Relaxed structures from a DFT study of these cases:
- bis(acetylacetonato)dioxomolybdenum adsorbed on a full inhibitor layer of acetylacetone (enol) (bound by Hacac + NH2* → C5H7O2* + NH3; 3.4 per nm²) on amorphous Si3N4 with 4.3 NH2 and 4.3 NH per nm²
- the reaction N-H* + MoO2(acac)2 → N-MoO2(acac)* + Hacac (MoO2(acac)2 = bis(acetylacetonato)dioxomolybdenum) at a full inhibitor layer of acetylacetone (enol) (bound by Hacac + NH2* → C5H7O2* + NH3; 3.4 per nm²) on amorphous Si3N4 with 4.3 NH2 and 4.3 NH per nm²
- bis(acetylacetonato)dioxomolybdenum adsorbed on a full inhibitor layer of acetylacetone (enol) (bound by Hacac + NH2* → C5H7O2* + NH3; 3.4 per nm²), less one molecule per cell, on amorphous Si3N4 with 4.3 NH2 and 4.3 NH per nm²
- the reaction N-H* + MoO2(acac)2 → N-MoO2(acac)* + Hacac (MoO2(acac)2 = bis(acetylacetonato)dioxomolybdenum) at a full inhibitor layer of acetylacetone (enol) (bound by Hacac + NH2* → C5H7O2* + NH3; 3.4 per nm²), less one molecule per cell, on amorphous Si3N4 with 4.3 NH2 and 4.3 NH per nm²

They can include metastable forms and reference structures, such as a clean host or a free molecule. Learned potentials proposed many of the starting structures, and made any amorphous part.

A slab (C30H62MoN42O14Si31), relaxed in r2SCAN+rVV10 with the first 39 atoms held:
180
Lattice="10.7284 0 0 0.5929 10.8538 0 0 0 32.5" pbc="T T F"
H 2.188 4.547 6
H 5.754 2.33 6.18
H 10.494 4.261 6.169
H 3.997 7.335 6.398
H 6.981 8.052 6.418
H 3.483 2.948 6.589
H 6.258 10.457 6.727
H 5.228 4.859 6.786
Si 1.007 4.577 6.898
H 1.956 8.568 7.009
H 10.335 1.802 7.179
N 3.734 6.919 7.282
Si 5.192 1.868 7.478
N 3.711 2.662 7.536
N 8.811 6.255 7.483
H 2.967 10.382 7.474
N 5.474 0.144 7.553
H 8.732 0.884 7.606
H 11.187 8.916 7.608
N 0.959 6.191 7.706
Si 7.428 7.49 7.714
N 8.138 0.096 7.828
Si 4.791 5.75 7.882
Si 2.231 7.385 7.867
N 10.335 8.554 8.019
N 1.193 3.546 8.275
Si 10.277 6.88 8.401
N 3.258 10.443 8.433
Si 10.619 2.415 8.501
N 6.178 6.616 8.522
Si 6.697 0.455 8.707
N 6.376 2.136 8.839
Si 2.889 3.427 8.774
Si 9.291 9.658 8.783
Si 8.696 4.95 8.914
N 7.897 8.588 8.904
N 9.094 3.269 8.985
N 3.942 4.813 9.137
N 2.371 7.853 9.543
N 0.546 1.133 9.55
Si 2.267 0.799 9.612
Si 3.489 9.264 9.635
Si 7.495 3.025 9.837
N 9.794 5.967 9.787
N 7.276 4.738 9.897
N 3.07 2.274 10.005
N 4.988 8.638 10.015
Si 6.647 8.92 10.043
Si 6.426 6.199 10.214
N 7.117 10.531 10.347
N 9.662 10.514 10.313
Si 3.929 5.101 10.825
N 3.433 10.571 10.801
Si 10.547 0.253 10.89
Si 1.966 7.077 11.111
N 7.054 7.583 11.086
N 5.014 6.294 11.243
N 2.313 5.345 11.328
N 7.776 2.431 11.446
Si 10.026 5.753 11.45
Si 8.444 10.347 11.513
Si 3.668 2.455 11.619
N 4.656 3.797 11.602
Si 4.706 7.956 11.632
N 0.982 9.68 11.632
N 11.106 7.056 11.742
N 10.511 4.107 11.777
N 3.041 7.992 12.143
N 4.757 1.273 12.197
N 10.51 1.358 12.247
Si 9.434 2.758 12.278
Si 1.414 4.23 12.343
Si 4.399 10.704 12.251
Si 10.655 8.569 12.434
N 8.972 8.863 12.367
Si 6.456 1.724 12.528
H 5.084 4.068 12.478
N 8.73 6.034 12.539
Si 7.932 7.518 12.517
N 2.228 2.712 12.596
N 5.302 9.285 12.59
N 7.428 0.393 12.917
Si 2.161 9.351 12.872
Si 1.284 1.372 13.198
H 8.522 5.288 13.198
N 2.959 10.836 13.303
H 5.322 9.085 13.593
O 6.224 2.857 13.731
H 7.745 10.659 13.695
H 3.634 6.028 13.844
N 9.041 3.192 13.868
O 1.15 4.853 13.893
O 6.988 7.594 13.9
N 0.88 8.777 13.887
H 3.721 4.291 14.22
H 9.74 3.687 14.42
H 6.208 5.224 14.435
H 8.615 2.489 14.456
C 3.411 5.269 14.6
H 1.01 8.073 14.604
O 0.78 1.615 14.767
H 9.53 0.064 14.884
C 1.957 5.219 14.885
O 5.634 0.274 15.035
C 6.347 3.175 15.013
O 4.401 8.165 14.987
H 9.301 8.547 14.964
H 9.264 6.791 15.095
H 3.437 1.79 15.16
C 7.355 7.738 15.179
C 6.591 4.622 15.258
H 7.67 4.789 15.334
H 3.972 5.488 15.502
C 8.81 7.712 15.47
C 1.496 1.24 15.849
C 9.332 0.173 15.951
C 2.792 1.941 16.03
C 5.877 0.926 16.054
H 9.204 1.243 16.14
C 6.252 2.314 16.067
H 2.609 3.015 16.134
O 9.988 4.676 16.052
C 1.47 5.533 16.12
C 5.006 8.043 16.053
H 6.135 4.937 16.195
C 6.44 7.893 16.173
H 9.017 10.491 16.219
H 9.005 7.809 16.534
C 10.854 5.35 16.616
C 1.039 0.315 16.725
H 2.196 5.907 16.832
C 11.072 10.501 16.769
H 3.311 1.598 16.923
H 6.367 2.782 17.036
H 6.846 7.909 17.176
H 3.251 8.475 17.203
C 4.225 8.005 17.342
C 5.727 0.267 17.41
H 5.354 10.612 17.44
H 1.712 0.04 17.529
O 10.9 9.559 17.549
H 7.088 10.351 17.52
H 4.071 6.957 17.617
C 10.546 6.012 17.935
H 10.713 7.09 17.86
H 10.394 2.92 17.951
O 4.346 4.498 17.99
H 5.805 0.975 18.234
H 9.513 5.814 18.216
H 4.767 8.463 18.173
H 0.491 5.622 18.701
H 10.146 1.527 19.043
C 10.555 2.533 18.959
O 1.9 3.65 19.022
H 1.35 8.188 19.122
C 1.282 2.585 19.297
H 10.017 3.198 19.642
Mo 3.905 4.343 19.626
O 2.989 6.13 19.692
C 1.909 1.478 19.916
O 4.103 2.372 19.901
H 2.796 8.678 19.964
H 5.104 10.561 19.969
H 1.311 0.603 20.132
C 1.854 8.139 20.09
C 3.264 1.418 20.161
O 5.296 4.739 20.505
C 2.154 6.731 20.476
C 3.905 0.197 20.735
H 1.235 8.639 20.833
H 3.76 10.346 21.112
H 4.582 0.492 21.537
O 2.775 4.123 21.507
C 1.574 6.147 21.587
C 1.91 4.86 22.052
H 0.852 6.725 22.145
H 0.733 3.379 23.009
C 1.24 4.309 23.275
H 0.523 5.001 23.709
H 2.002 4.054 24.014

A slab (C30H62MoN42O14Si31), relaxed in r2SCAN+rVV10 with the first 39 atoms held:
180
Lattice="10.7284 0 0 0.5929 10.8538 0 0 0 32.5" pbc="T T F"
H 2.188 4.547 6
H 5.754 2.33 6.18
H 10.494 4.261 6.169
H 3.997 7.335 6.398
H 6.981 8.052 6.418
H 3.483 2.948 6.589
H 6.258 10.457 6.727
H 5.228 4.859 6.786
Si 1.007 4.577 6.898
H 1.956 8.568 7.009
H 10.335 1.802 7.179
N 3.734 6.919 7.282
Si 5.192 1.868 7.478
N 3.711 2.662 7.536
N 8.811 6.255 7.483
H 2.967 10.382 7.474
N 5.474 0.144 7.553
H 8.732 0.884 7.606
H 11.187 8.916 7.608
N 0.959 6.191 7.706
Si 7.428 7.49 7.714
N 8.138 0.096 7.828
Si 4.791 5.75 7.882
Si 2.231 7.385 7.867
N 10.335 8.554 8.019
N 1.193 3.546 8.275
Si 10.277 6.88 8.401
N 3.258 10.443 8.433
Si 10.619 2.415 8.501
N 6.178 6.616 8.522
Si 6.697 0.455 8.707
N 6.376 2.136 8.839
Si 2.889 3.427 8.774
Si 9.291 9.658 8.783
Si 8.696 4.95 8.914
N 7.897 8.588 8.904
N 9.094 3.269 8.985
N 3.942 4.813 9.137
N 2.371 7.853 9.543
Si 2.264 0.799 9.61
N 0.544 1.132 9.55
Si 3.489 9.264 9.636
Si 7.497 3.024 9.836
N 9.795 5.966 9.787
N 7.276 4.737 9.898
N 3.067 2.275 10.006
N 4.987 8.638 10.015
Si 6.647 8.921 10.044
Si 6.428 6.2 10.214
N 7.117 10.532 10.348
N 9.662 10.512 10.317
Si 3.929 5.101 10.824
N 3.429 10.572 10.801
Si 10.548 0.249 10.893
Si 1.965 7.078 11.109
N 7.055 7.584 11.086
N 5.016 6.292 11.243
N 2.311 5.344 11.323
N 7.78 2.424 11.442
Si 10.025 5.754 11.451
Si 8.442 10.35 11.518
Si 3.664 2.455 11.621
N 4.652 3.797 11.6
Si 4.707 7.953 11.632
N 0.984 9.678 11.638
N 11.107 7.056 11.742
N 10.511 4.107 11.783
N 3.042 7.991 12.139
N 4.754 1.273 12.2
Si 4.395 10.706 12.247
N 10.514 1.353 12.25
Si 9.437 2.753 12.278
Si 1.416 4.23 12.34
Si 10.655 8.569 12.437
N 8.972 8.867 12.372
Si 6.455 1.733 12.526
H 5.083 4.064 12.474
N 8.732 6.039 12.54
Si 7.932 7.522 12.519
N 2.225 2.71 12.602
N 5.306 9.292 12.577
N 7.414 0.394 12.923
Si 2.164 9.343 12.878
Si 1.284 1.367 13.207
H 8.524 5.297 13.202
N 2.962 10.83 13.309
H 5.352 9.092 13.575
O 6.204 2.864 13.714
H 7.747 10.667 13.712
H 3.656 5.983 13.809
N 9.04 3.172 13.867
O 1.171 4.863 13.888
O 6.98 7.609 13.89
N 0.879 8.772 13.892
H 3.742 4.26 14.238
H 6.228 5.28 14.229
H 9.713 3.703 14.417
H 8.624 2.467 14.458
C 3.436 5.25 14.59
H 1.01 8.062 14.603
O 0.772 1.596 14.777
C 1.983 5.214 14.877
O 4.351 8.075 14.897
H 9.562 0.026 14.984
C 6.369 3.281 14.964
H 9.284 8.568 15.004
C 6.613 4.74 15.093
H 9.2 6.814 15.141
O 5.704 0.375 15.201
H 3.441 1.676 15.152
H 7.692 4.907 15.159
C 7.312 7.799 15.175
H 4.001 5.511 15.479
C 8.76 7.747 15.501
C 1.473 1.302 15.891
O 9.973 4.795 15.939
C 9.313 0.18 16.036
C 2.81 1.943 16.005
H 2.695 3.03 16.014
H 6.164 5.135 16.002
C 4.955 8.254 15.957
C 6.322 2.495 16.071
C 1.497 5.52 16.116
C 6.377 8.045 16.13
C 6.02 1.09 16.155
H 9.124 1.249 16.163
H 9.019 10.462 16.298
C 10.864 5.363 16.572
H 8.932 7.838 16.571
H 2.226 5.876 16.836
C 0.986 0.489 16.86
H 3.316 1.639 16.92
C 11.049 10.618 16.917
H 6.497 3.011 17.009
H 4.115 9.878 16.99
H 6.762 8.14 17.136
H 3.18 8.397 17.137
C 4.196 8.797 17.14
H 6.514 10.31 17.542
C 6.073 0.531 17.562
H 1.648 0.288 17.694
O 10.914 9.7 17.733
O 4.929 5.779 17.822
C 10.552 5.914 17.944
H 7.031 0.776 18.026
H 9.478 5.871 18.118
H 10.927 6.936 18.054
H 4.683 8.603 18.094
H 5.302 1.004 18.179
H 0.332 5.301 18.692
H 9.119 8.309 18.849
O 6.611 4.119 19.156
H 7.829 9.42 19.239
O 6.95 6.916 19.328
H 1.84 3.037 19.437
Mo 5.577 5.447 19.358
H 1.917 8.735 19.485
C 8.484 8.656 19.666
O 4.013 4.416 20.043
O 4.359 7.145 20.123
C 7.651 7.548 20.212
C 2.779 4.737 20.285
C 3.117 7.184 20.315
C 1.869 3.558 20.399
C 2.31 6.024 20.418
C 2.461 8.527 20.416
H 9.109 9.114 20.429
H 1.256 6.16 20.615
H 3.211 9.302 20.56
H 0.858 3.844 20.679
H 2.272 2.855 21.13
H 1.727 8.549 21.222
O 6.052 5.52 21.495
C 7.642 7.258 21.565
C 6.845 6.252 22.145
H 8.272 7.851 22.211
C 6.906 6.013 23.625
H 7.092 4.953 23.802
H 5.932 6.242 24.062
H 7.671 6.61 24.115

A slab (C30H62MoN42O14Si31), relaxed in r2SCAN+rVV10 with the first 39 atoms held:
180
Lattice="10.7284 0 0 0.5929 10.8538 0 0 0 32.5" pbc="T T F"
H 2.188 4.547 6
H 5.754 2.33 6.18
H 10.494 4.261 6.169
H 3.997 7.335 6.398
H 6.981 8.052 6.418
H 3.483 2.948 6.589
H 6.258 10.457 6.727
H 5.228 4.859 6.786
Si 1.007 4.577 6.898
H 1.956 8.568 7.009
H 10.335 1.802 7.179
N 3.734 6.919 7.282
Si 5.192 1.868 7.478
N 3.711 2.662 7.536
N 8.811 6.255 7.483
H 2.967 10.382 7.474
N 5.474 0.144 7.553
H 8.732 0.884 7.606
H 11.187 8.916 7.608
N 0.959 6.191 7.706
Si 7.428 7.49 7.714
N 8.138 0.096 7.828
Si 4.791 5.75 7.882
Si 2.231 7.385 7.867
N 10.335 8.554 8.019
N 1.193 3.546 8.275
Si 10.277 6.88 8.401
N 3.258 10.443 8.433
Si 10.619 2.415 8.501
N 6.178 6.616 8.522
Si 6.697 0.455 8.707
N 6.376 2.136 8.839
Si 2.889 3.427 8.774
Si 9.291 9.658 8.783
Si 8.696 4.95 8.914
N 7.897 8.588 8.904
N 9.094 3.269 8.985
N 3.942 4.813 9.137
N 2.371 7.853 9.543
N 0.546 1.133 9.55
Si 2.266 0.799 9.612
Si 3.49 9.264 9.635
Si 7.496 3.025 9.837
N 9.794 5.967 9.787
N 7.276 4.738 9.897
N 3.07 2.274 10.006
N 4.988 8.638 10.015
Si 6.647 8.92 10.043
Si 6.427 6.2 10.215
N 7.117 10.531 10.347
N 9.662 10.513 10.313
Si 3.93 5.1 10.826
N 3.433 10.571 10.801
Si 10.547 0.252 10.891
Si 1.966 7.077 11.111
N 7.054 7.583 11.086
N 5.015 6.293 11.243
N 2.313 5.345 11.329
N 7.777 2.431 11.445
Si 10.026 5.753 11.45
Si 8.444 10.347 11.513
Si 3.667 2.455 11.62
N 4.656 3.797 11.602
Si 4.707 7.956 11.632
N 0.983 9.68 11.632
N 11.107 7.055 11.742
N 10.513 4.106 11.778
N 3.042 7.992 12.143
N 4.757 1.273 12.197
N 10.511 1.357 12.247
Si 9.435 2.758 12.278
Si 1.414 4.23 12.345
Si 4.4 10.703 12.252
Si 10.656 8.569 12.433
N 8.972 8.863 12.367
Si 6.456 1.725 12.528
H 5.085 4.067 12.477
N 8.732 6.034 12.539
Si 7.933 7.518 12.517
N 2.228 2.712 12.598
N 5.304 9.285 12.588
N 7.428 0.394 12.917
Si 2.162 9.35 12.872
Si 1.284 1.371 13.199
H 8.525 5.288 13.199
N 2.96 10.834 13.304
H 5.32 9.083 13.592
O 6.227 2.863 13.727
H 7.746 10.659 13.695
H 3.63 6.028 13.846
N 9.043 3.192 13.868
O 1.15 4.851 13.895
O 6.99 7.595 13.901
N 0.881 8.775 13.887
H 3.722 4.292 14.227
H 9.742 3.687 14.42
H 6.211 5.231 14.43
H 8.613 2.493 14.457
C 3.409 5.271 14.604
H 1.01 8.071 14.602
O 0.78 1.61 14.768
H 9.534 0.066 14.878
C 1.954 5.217 14.89
O 5.633 0.285 15.026
C 6.35 3.182 15.009
O 4.402 8.168 14.979
H 9.308 8.539 14.962
H 9.258 6.785 15.106
H 3.437 1.78 15.168
C 7.355 7.744 15.181
C 6.593 4.629 15.253
H 7.672 4.796 15.331
H 3.969 5.494 15.506
C 8.81 7.712 15.474
C 9.329 0.167 15.945
C 1.495 1.23 15.85
C 5.872 0.935 16.047
C 2.791 1.929 16.037
C 5.004 8.048 16.046
H 9.197 1.234 16.141
C 6.255 2.322 16.062
H 2.609 3.003 16.143
O 9.987 4.664 16.053
C 1.467 5.527 16.125
H 6.136 4.943 16.19
C 6.438 7.907 16.171
H 9.014 10.479 16.204
H 9.005 7.816 16.537
C 10.851 5.337 16.621
C 1.035 0.305 16.724
H 2.192 5.9 16.837
C 11.066 10.493 16.766
H 3.307 1.582 16.93
H 6.368 2.788 17.032
H 6.842 7.933 17.175
H 3.229 8.432 17.182
C 4.219 8.002 17.332
C 5.714 0.282 17.404
H 5.398 10.533 17.395
H 1.706 0.028 17.528
H 4.107 6.955 17.629
O 10.89 9.554 17.55
H 7.146 10.456 17.574
C 10.54 5.991 17.944
H 10.701 7.07 17.875
H 10.401 2.893 17.977
O 4.352 4.481 17.985
H 5.679 1.01 18.213
H 9.507 5.787 18.223
H 4.74 8.498 18.155
H 0.487 5.599 18.707
C 10.574 2.496 18.979
O 1.91 3.63 19.033
H 10.176 1.486 19.055
H 1.336 8.192 19.154
C 1.303 2.559 19.308
Mo 3.909 4.343 19.621
H 10.034 3.148 19.674
O 2.976 6.118 19.668
C 1.943 1.456 19.921
O 4.127 2.376 19.921
H 2.843 8.668 19.889
H 5.197 10.595 19.994
H 1.354 0.574 20.133
C 1.901 8.154 20.089
C 3.297 1.41 20.17
O 5.293 4.771 20.498
C 2.196 6.749 20.486
C 3.949 0.194 20.743
H 1.342 8.682 20.86
H 3.812 10.315 21.074
O 2.786 4.128 21.509
H 4.582 0.491 21.581
C 1.666 6.195 21.636
C 1.976 4.897 22.089
H 0.992 6.8 22.224
H 0.559 3.634 23.028
C 1.316 4.365 23.327
H 2.052 3.837 23.934
H 0.833 5.146 23.91

A slab (C25H57MoN43O12Si31), relaxed in r2SCAN+rVV10 with the first 39 atoms held:
169
Lattice="10.7284 0 0 0.5929 10.8538 0 0 0 30" pbc="T T F"
H 2.188 4.547 6
H 5.754 2.33 6.18
H 10.494 4.261 6.169
H 3.997 7.335 6.398
H 6.981 8.052 6.418
H 3.483 2.948 6.589
H 6.258 10.457 6.727
H 5.228 4.859 6.786
Si 1.007 4.577 6.898
H 1.956 8.568 7.009
H 10.335 1.802 7.178
N 3.734 6.919 7.282
Si 5.192 1.868 7.478
N 3.711 2.662 7.536
N 8.811 6.255 7.483
H 2.967 10.382 7.474
N 5.474 0.144 7.553
H 8.732 0.884 7.606
H 11.187 8.916 7.608
N 0.959 6.191 7.706
Si 7.428 7.49 7.714
N 8.138 0.096 7.828
Si 4.791 5.75 7.882
Si 2.231 7.385 7.867
N 10.335 8.554 8.019
N 1.193 3.546 8.275
Si 10.277 6.88 8.401
N 3.258 10.443 8.433
Si 10.619 2.415 8.501
N 6.178 6.616 8.522
Si 6.697 0.455 8.707
N 6.376 2.136 8.839
Si 2.889 3.427 8.774
Si 9.291 9.658 8.783
Si 8.696 4.95 8.914
N 7.897 8.588 8.904
N 9.094 3.269 8.985
N 3.942 4.813 9.137
N 2.371 7.853 9.543
N 0.55 1.137 9.546
Si 2.268 0.796 9.614
Si 3.49 9.26 9.631
Si 7.498 3.024 9.845
N 9.783 5.976 9.79
N 7.275 4.739 9.894
N 3.067 2.271 10.01
N 4.985 8.625 10.004
Si 6.641 8.924 10.037
Si 6.426 6.197 10.217
N 7.105 10.535 10.335
N 9.65 10.544 10.296
Si 3.937 5.087 10.83
N 3.433 10.561 10.805
Si 10.533 0.267 10.874
Si 1.973 7.073 11.104
N 7.034 7.593 11.102
N 2.317 5.344 11.315
N 5.017 6.284 11.25
Si 10.02 5.766 11.448
N 7.794 2.449 11.458
Si 8.434 10.363 11.497
Si 3.662 2.448 11.632
N 4.642 3.788 11.611
Si 4.724 7.948 11.626
N 0.98 9.688 11.593
N 0.389 7.055 11.74
N 10.505 4.125 11.798
N 3.049 7.995 12.139
N 4.738 1.266 12.242
N 10.493 1.364 12.237
Si 9.426 2.771 12.286
Si 1.419 4.239 12.331
N 8.989 8.878 12.304
Si 4.383 10.707 12.261
Si 10.655 8.58 12.403
H 5.135 3.974 12.484
N 8.705 6.033 12.529
Si 7.96 7.544 12.511
Si 6.46 1.756 12.564
N 2.211 2.716 12.605
N 5.262 9.281 12.598
Si 2.148 9.363 12.833
N 7.386 0.368 12.898
Si 1.261 1.375 13.185
N 2.935 10.84 13.307
H 8.903 5.629 13.441
H 5.808 9.288 13.453
H 7.77 10.641 13.705
N 6.221 2.876 13.824
H 3.683 6.064 13.845
N 9.075 3.127 13.93
O 1.193 4.916 13.86
N 0.874 8.791 13.857
H 6.333 5.365 14.007
O 7.196 7.848 13.956
H 7.085 3.288 14.166
H 9.679 3.817 14.367
H 3.747 4.405 14.449
H 8.992 2.32 14.533
H 5.621 2.6 14.592
H 0.992 8.066 14.553
O 0.69 1.594 14.736
C 3.396 5.415 14.68
H 9.603 0.078 14.784
C 1.92 5.44 14.828
C 6.625 5.762 14.981
C 6.579 7.237 14.966
H 7.65 5.434 15.177
O 6.321 10.195 15.196
H 3.341 1.673 15.323
O 9.777 5.687 15.319
H 3.881 5.769 15.585
H 5.977 5.35 15.747
H 9.137 9.903 15.783
C 9.788 10.778 15.778
C 1.32 1.308 15.886
C 1.314 5.998 15.922
C 5.949 7.962 15.933
H 8.569 0.788 16.04
H 2.491 3.069 15.984
C 5.831 9.402 16.008
C 2.624 1.988 16.088
C 10.616 6.117 16.12
O 5.272 3.165 16.731
H 1.967 6.401 16.686
H 5.495 7.384 16.728
C 0.772 0.499 16.824
H 3.961 10.032 16.764
C 10.836 10.624 16.843
H 10.08 3.704 16.994
H 3.048 1.782 17.066
C 4.987 9.934 17.139
H 10.096 7.906 17.163
H 4.745 0.069 17.432
C 10.148 6.829 17.358
H 9.148 6.484 17.624
H 1.363 0.346 17.72
O 10.604 9.9 17.818
O 7.705 3.702 18.04
H 4.964 9.259 17.996
C 10.034 3.469 18.061
H 10.838 6.712 18.195
H 10.824 2.764 18.302
Mo 5.741 3.673 18.283
O 5.5 5.355 18.286
C 8.687 2.917 18.377
H 10.18 4.41 18.596
H 8.343 9.845 18.67
O 6.188 1.58 18.824
C 8.537 1.671 18.939
C 7.289 1.019 19.069
H 9.428 1.096 19.147
O 4.02 3.116 19.17
C 7.866 10.431 19.462
H 6.847 10.091 19.629
H 2.203 1.303 19.724
H 1.617 2.904 20.141
C 3.715 2.658 20.336
C 2.323 2.125 20.434
O 6.367 3.756 20.401
H 8.476 10.273 20.353
H 2.087 1.776 21.436
C 4.558 2.658 21.432
C 5.841 3.244 21.422
H 4.185 2.247 22.358
H 7.543 2.664 22.54
C 6.653 3.282 22.683
H 6.999 4.302 22.855
H 6.102 2.925 23.55

A slab (C25H57MoN43O12Si31), relaxed in r2SCAN+rVV10 with the first 39 atoms held:
169
Lattice="10.7284 0 0 0.5929 10.8538 0 0 0 30" pbc="T T F"
H 2.188 4.547 6
H 5.754 2.33 6.18
H 10.494 4.261 6.169
H 3.997 7.335 6.398
H 6.981 8.052 6.418
H 3.483 2.948 6.589
H 6.258 10.457 6.727
H 5.228 4.859 6.786
Si 1.007 4.577 6.898
H 1.956 8.568 7.009
H 10.335 1.802 7.178
N 3.734 6.919 7.282
Si 5.192 1.868 7.478
N 3.711 2.662 7.536
N 8.811 6.255 7.483
H 2.967 10.382 7.474
N 5.474 0.144 7.553
H 8.732 0.884 7.606
H 11.187 8.916 7.608
N 0.959 6.191 7.706
Si 7.428 7.49 7.714
N 8.138 0.096 7.828
Si 4.791 5.75 7.882
Si 2.231 7.385 7.867
N 10.335 8.554 8.019
N 1.193 3.546 8.275
Si 10.277 6.88 8.401
N 3.258 10.443 8.433
Si 10.619 2.415 8.501
N 6.178 6.616 8.522
Si 6.697 0.455 8.707
N 6.376 2.136 8.839
Si 2.889 3.427 8.774
Si 9.291 9.658 8.783
Si 8.696 4.95 8.914
N 7.897 8.588 8.904
N 9.094 3.269 8.985
N 3.942 4.813 9.137
N 2.371 7.853 9.543
N 0.548 1.136 9.546
Si 2.267 0.796 9.615
Si 3.49 9.26 9.631
Si 7.499 3.024 9.843
N 9.78 5.978 9.79
N 7.275 4.739 9.894
N 3.064 2.272 10.012
N 4.985 8.624 9.998
Si 6.641 8.926 10.035
Si 6.426 6.196 10.217
N 7.107 10.535 10.337
N 9.653 10.538 10.298
Si 3.936 5.086 10.83
N 3.431 10.561 10.806
Si 10.535 0.266 10.877
Si 1.973 7.074 11.103
N 7.028 7.596 11.107
N 5.017 6.282 11.249
N 2.316 5.344 11.316
Si 10.02 5.763 11.446
N 7.794 2.444 11.453
Si 8.438 10.361 11.499
Si 3.658 2.448 11.636
N 4.64 3.786 11.61
Si 4.728 7.947 11.621
N 0.981 9.686 11.597
N 0.388 7.053 11.738
N 10.504 4.12 11.785
N 3.053 7.997 12.136
N 4.737 1.267 12.245
N 10.495 1.362 12.239
Si 9.427 2.769 12.287
Si 1.413 4.239 12.329
N 8.989 8.875 12.311
Si 4.379 10.709 12.264
Si 10.657 8.576 12.405
H 5.143 3.97 12.478
N 8.702 6.029 12.526
Si 7.964 7.539 12.509
Si 6.463 1.756 12.558
N 2.209 2.719 12.612
N 5.255 9.281 12.599
Si 2.15 9.362 12.835
N 7.389 0.369 12.897
Si 1.257 1.377 13.198
N 2.935 10.84 13.312
H 8.897 5.617 13.435
H 5.872 9.304 13.401
H 7.804 10.655 13.719
N 6.226 2.885 13.813
H 3.613 6.135 13.82
N 9.074 3.145 13.919
O 1.16 4.925 13.85
N 0.879 8.782 13.857
H 6.294 5.346 14.039
O 7.196 7.839 13.961
H 7.094 3.29 14.157
H 9.673 3.826 14.372
H 3.736 4.466 14.394
H 8.931 2.369 14.551
H 5.631 2.6 14.582
C 3.359 5.461 14.646
H 0.984 8.066 14.563
O 0.683 1.591 14.744
C 1.886 5.443 14.823
C 6.533 7.246 14.946
H 10.285 10.743 14.889
C 6.587 5.772 15.001
H 7.617 5.457 15.198
O 6.352 10.217 15.177
H 3.331 1.831 15.323
O 9.738 5.753 15.333
H 3.85 5.814 15.549
H 5.949 5.37 15.783
C 1.328 1.412 15.908
H 2.415 3.228 15.89
C 1.287 5.936 15.948
C 5.845 7.995 15.858
C 5.745 9.438 15.918
C 9.898 10.741 15.905
H 9.179 9.931 16.024
H 8.795 0.841 16.074
C 2.597 2.166 16.064
C 10.59 6.015 16.186
H 3.788 10.024 16.487
H 5.294 7.434 16.602
O 5.445 2.822 16.734
H 1.943 6.299 16.73
C 0.847 0.611 16.888
O 8.116 3.116 16.899
C 4.785 9.993 16.941
C 11 10.601 16.913
H 3.027 2.042 17.054
H 4.475 0.161 17.191
C 10.163 6.488 17.553
H 9.087 6.348 17.663
H 10.41 7.55 17.668
H 1.454 0.537 17.783
Mo 6.732 2.855 17.84
H 4.717 9.379 17.841
O 10.916 9.77 17.826
H 7.522 9.112 17.922
O 7.021 0.908 18.124
H 10.694 5.942 18.336
O 6.33 4.749 18.408
H 9.013 9.652 18.644
H 6.012 7.327 18.719
C 7.938 9.557 18.833
C 6.738 0.042 19.04
H 4.638 6.462 19.392
O 5.311 2.499 19.5
C 6.472 5.411 19.504
C 5.696 6.687 19.546
O 7.976 2.974 19.653
H 7.751 8.895 19.675
C 5.908 0.306 20.119
C 5.192 1.507 20.27
H 5.827 7.215 20.487
C 8.042 3.844 20.558
C 7.273 5.026 20.563
H 6.327 10.363 20.827
H 3.194 1.747 20.936
H 10.022 3.588 21.246
C 4.188 1.643 21.376
H 7.353 5.692 21.41
C 9.015 3.578 21.668
H 4.39 2.56 21.93
H 4.19 0.791 22.053
H 8.843 2.575 22.061
H 8.953 4.312 22.468
